Relaxed crystal structures

SnS (Pnma), relaxed in PBE:
{"group": "Pnma", "cell": {"a": 11.441, "b": 4.021, "c": 4.461}, "sites": [["Sn", "4c", 0.1215, 0.25, 0.131], ["S", "4c", 0.3499, 0.25, 0.0227]]}

SnS (Pm-3m), relaxed in PBE:
{"group": "Pm-3m", "cell": {"a": 3.548}, "sites": [["Sn", "1a", 0, 0, 0], ["S", "1b", 0.5, 0.5, 0.5]]}

SnS (Cmcm), relaxed in PBE:
{"group": "Cmcm", "cell": {"a": 4.118, "b": 11.831, "c": 4.119}, "sites": [["Sn", "4c", 0, 0.1284, 0.25], ["S", "4c", 0, 0.3482, 0.25]]}

SnS (P213), relaxed in PBE:
{"group": "P2_13", "cell": {"a": 6.053}, "sites": [["Sn", "4a", 0.2606, 0.2606, 0.2606], ["S", "4a", 0.8046, 0.8046, 0.8046]]}

SnS (P4/nmm), relaxed in PBE:
{"group": "P4/nmm", "origin": 2, "cell": {"a": 4.896, "c": 4.57}, "sites": [["Sn", "2c", 0.25, 0.25, 0.2681], ["S", "2a", 0.75, 0.25, 0]]}

SnS (P-6m2), relaxed in PBE:
{"group": "P-6m2", "cell": {"a": 3.906, "c": 3.772}, "sites": [["Sn", "1a", 0, 0, 0], ["S", "1d", "1/3", "2/3", 0.5]]}

SnS (I41md), relaxed in PBE:
{"group": "I4_1md", "cell": {"a": 3.748, "c": 14.661}, "sites": [["Sn", "4a", 0, 0, 0], ["S", "4a", 0, 0, 0.4218]]}

SnS (Immm), relaxed in PBE:
{"group": "Immm", "cell": {"a": 3.966, "b": 3.912, "c": 32.691}, "sites": [["Sn", "2a", 0, 0, 0], ["S", "2c", 0.5, 0.5, 0], ["Sn", "4j", 0.5, 0, 0.4131], ["S", "4j", 0.5, 0, 0.1076], ["Sn", "4i", 0, 0, 0.2015], ["S", "4i", 0, 0, 0.283]]}

SnS (Cmmm), relaxed in PBE:
{"group": "Cmmm", "cell": {"a": 4.503, "b": 5.604, "c": 3.639}, "sites": [["Sn", "2a", 0, 0, 0], ["S", "2c", 0.5, 0, 0.5]]}
